Relaxed point defects in CaBaSiO4 (Pnma)

Each is one defect in a periodic cell, named by the atoms that it adds and removes. Nearby atoms may have rearranged, and its site needn't be the most stable one. Unless it was free, the lattice is the bulk crystal's, which may come from another functional.

Si in place of one Ca atom (Ba16Ca15O64Si17, charge +2), loosely relaxed in r2SCAN:
112
Lattice="0 -7.3443 -10.1318 0 7.3443 -10.1318 12.1732 -7.3443 0" pbc="T T T"
O 7.852 -4.217 -19.25
Ba 2.759 -1.942 -18.024
Ca 6.111 -3.68 -17.722
Ba 9.412 -5.538 -17.441
O 0.696 1.534 -16.758
O 10.381 -7.815 -16.635
O 0.517 -1.774 -16.578
O 6.903 -5.537 -16.368
O 6.631 -1.836 -16.386
O 4.365 -3.163 -16.223
O 4.329 -0.541 -16.239
Si 5.15 -1.842 -15.638
Ca 12.136 -7.385 -15.098
Ba 8.787 -1.843 -14.938
Si 7.061 -5.523 -14.745
O 7.875 -6.825 -14.153
O 7.862 -4.195 -14.181
O 5.582 -5.529 -14.003
O 5.296 -1.832 -14.019
O 11.332 -9.228 -13.887
O 11.638 -5.454 -13.897
O 1.753 -4.129 -13.857
O 1.713 3.213 -13.705
O 1.727 0.571 -13.628
Si 0.982 -5.417 -13.174
Si 0.923 1.902 -13.1
Ba 2.691 -1.853 -12.961
Ca 6.105 -7.373 -12.676
Ca 6.077 -3.683 -12.683
Ca 6.11 -0.029 -12.646
Si 11.184 -9.184 -12.266
Ba 9.49 -5.444 -12.344
Si 11.319 -1.538 -11.915
O 10.365 -10.479 -11.664
O 10.419 -7.839 -11.708
O 0.876 -5.317 -11.568
O 0.486 -1.861 -11.507
O 0.729 1.941 -11.485
O 6.613 -9.226 -11.354
O 10.514 -2.865 -11.441
O 6.875 -5.521 -11.325
O 6.623 -1.874 -11.315
O 6.883 1.812 -11.308
O 4.359 -7.892 -11.157
O 4.324 -3.177 -11.154
O 4.346 -0.548 -11.141
O 10.758 -0.219 -11.006
O 0.576 5.919 -10.968
Si 5.148 -9.215 -10.58
Ba 3.399 -5.557 -10.579
Si 5.136 -1.871 -10.569
Ba 3.428 1.799 -10.428
Ca 12.141 -11.06 -10.241
Ca 12.171 -7.373 -10.166
Ca 0.025 3.637 -10.067
Ba 8.744 -9.178 -9.862
Si 12.026 -0.257 -9.805
Si 7.01 -5.537 -9.704
Ba 8.636 -1.861 -9.678
Si 7.021 1.823 -9.687
O 11.542 -13.394 -9.087
O 7.833 -6.842 -9.129
O 7.812 -4.228 -9.108
O 7.79 0.5 -9.082
O 5.314 -9.208 -8.96
O 1.375 -7.192 -9.037
O 5.531 -5.548 -8.952
O 5.294 -1.88 -8.949
O 5.549 1.849 -8.925
O 11.458 -9.237 -8.784
O 11.651 -5.535 -8.829
O 11.409 -1.462 -8.794
O 1.61 -4.492 -8.737
O 1.746 0.472 -8.632
O 1.741 3.119 -8.606
Si 0.823 -5.8 -8.23
Si 0.947 1.782 -8.051
Ba 2.658 -1.919 -7.958
Ca 6.102 -7.367 -7.611
Ca 6.052 -3.731 -7.587
Ca 6.017 -0.013 -7.593
Ba 9.475 -5.552 -7.327
Si 11.265 -9.215 -7.168
Si 11.216 -1.702 -7.147
O 10.427 -3.087 -6.868
O 10.488 -10.562 -6.612
O 10.45 -7.916 -6.593
O 0.548 -1.882 -6.363
O 0.765 1.805 -6.442
O 6.545 -1.868 -6.267
O 6.899 -5.554 -6.238
O 4.276 -3.21 -6.109
O 4.247 -0.582 -6.128
Si 5.06 -1.88 -5.526
Ba 3.428 1.825 -5.387
Ba 3.465 -5.559 -5.275
Ca 0.093 -3.819 -5.241
Ca 12.156 -3.68 -5.166
Ca 0.043 0.025 -5.065
Ba 8.704 -1.838 -4.794
Si 7.07 -5.548 -4.618
O 7.855 -4.218 -4.053
O 7.886 -6.851 -4.023
O 5.592 -5.555 -3.863
O 5.207 -1.866 -3.902
O 11.663 -5.468 -3.772
O 1.8 0.591 -3.554
O 11.445 -8.762 -3.364
Ba 2.669 -1.763 -2.772
Ca 6.072 -3.702 -2.545
Ba 9.529 -5.496 -2.248
O 4.316 -3.172 -1.015

Si in place of one Ca atom (Ba16Ca15O64Si17, charge +1, atomic moments summing to 0.3 μB), loosely relaxed in r2SCAN:
112
Lattice="0 -7.3443 -10.1318 0 7.3443 -10.1318 12.1732 -7.3443 0" pbc="T T T"
O 7.851 -4.213 -19.251
Ba 2.765 -1.92 -18
Ca 6.12 -3.678 -17.718
Ba 9.422 -5.533 -17.449
O 0.664 1.552 -16.743
O 10.381 -7.819 -16.637
O 0.516 -1.773 -16.576
O 6.901 -5.542 -16.374
O 6.633 -1.834 -16.383
O 4.376 -3.171 -16.215
O 4.335 -0.551 -16.209
Si 5.16 -1.851 -15.623
Ca 12.133 -7.385 -15.098
Ba 8.789 -1.839 -14.917
Si 7.062 -5.527 -14.751
O 7.873 -6.831 -14.16
O 7.863 -4.203 -14.187
O 5.584 -5.531 -14.006
O 5.308 -1.851 -14.004
O 11.327 -9.231 -13.888
O 11.643 -5.457 -13.889
O 1.758 -4.124 -13.877
O 1.719 3.207 -13.703
O 1.722 0.561 -13.628
Si 0.996 -5.409 -13.176
Si 0.93 1.897 -13.096
Ba 2.685 -1.858 -12.954
Ca 6.1 -7.373 -12.678
Ca 6.078 -3.689 -12.67
Ca 6.141 -0.045 -12.645
Ba 9.498 -5.429 -12.351
Si 11.176 -9.189 -12.267
Si 11.314 -1.554 -11.931
O 10.356 -10.484 -11.669
O 10.415 -7.84 -11.709
O 0.898 -5.295 -11.572
O 10.552 -2.906 -11.451
O 0.477 -1.864 -11.507
O 0.746 1.93 -11.48
O 6.61 -9.227 -11.354
O 6.899 -5.531 -11.334
O 6.581 -1.891 -11.294
O 6.876 1.817 -11.308
O 4.359 -7.894 -11.153
O 4.292 -3.184 -11.142
O 4.328 -0.547 -11.146
O 10.766 -0.229 -11.016
O 0.578 5.904 -10.978
Si 5.147 -9.216 -10.578
Si 5.098 -1.874 -10.559
Ba 3.394 -5.57 -10.515
Ba 3.434 1.798 -10.42
Ca 12.123 -11.068 -10.237
Ca 12.171 -7.37 -10.169
Ca 0.043 3.646 -10.065
Ba 8.742 -9.183 -9.868
Ba 8.645 -1.842 -9.763
Si 12.032 -0.257 -9.812
Si 7.035 -5.534 -9.712
Si 7.022 1.827 -9.689
O 11.54 -13.389 -9.081
O 7.845 -6.843 -9.126
O 7.833 -4.22 -9.125
O 7.789 0.504 -9.083
O 5.319 -9.209 -8.957
O 1.378 -7.184 -9.03
O 5.559 -5.538 -8.968
O 5.253 -1.872 -8.938
O 5.551 1.851 -8.922
O 11.445 -9.223 -8.785
O 11.66 -5.534 -8.827
O 11.414 -1.469 -8.796
O 1.577 -4.466 -8.728
O 1.749 0.471 -8.632
O 1.752 3.12 -8.594
Si 0.824 -5.794 -8.215
Si 0.953 1.783 -8.048
Ba 2.645 -1.931 -7.945
Ca 6.088 -7.356 -7.607
Ca 6.053 -3.717 -7.602
Ca 6.019 -0.018 -7.593
Ba 9.478 -5.543 -7.337
Si 11.256 -9.206 -7.167
Si 11.215 -1.706 -7.151
O 10.439 -3.095 -6.853
O 10.481 -10.553 -6.611
O 10.454 -7.902 -6.587
O 0.54 -1.877 -6.364
O 0.77 1.803 -6.439
O 6.886 -5.53 -6.256
O 6.536 -1.865 -6.259
O 4.271 -3.208 -6.104
O 4.242 -0.579 -6.124
Si 5.051 -1.878 -5.52
Ba 3.433 1.823 -5.389
Ba 3.462 -5.562 -5.281
Ca 0.086 -3.811 -5.232
Ca 12.154 -3.68 -5.168
Ca 0.047 0.025 -5.06
Ba 8.699 -1.844 -4.808
Si 7.062 -5.534 -4.637
O 7.885 -6.836 -4.063
O 7.844 -4.206 -4.062
O 5.594 -5.559 -3.866
O 5.197 -1.864 -3.896
O 11.672 -5.465 -3.767
O 1.808 0.596 -3.555
O 11.481 -8.785 -3.38
Ba 2.652 -1.762 -2.76
Ca 6.066 -3.704 -2.55
Ba 9.519 -5.523 -2.269
O 4.316 -3.174 -1.01
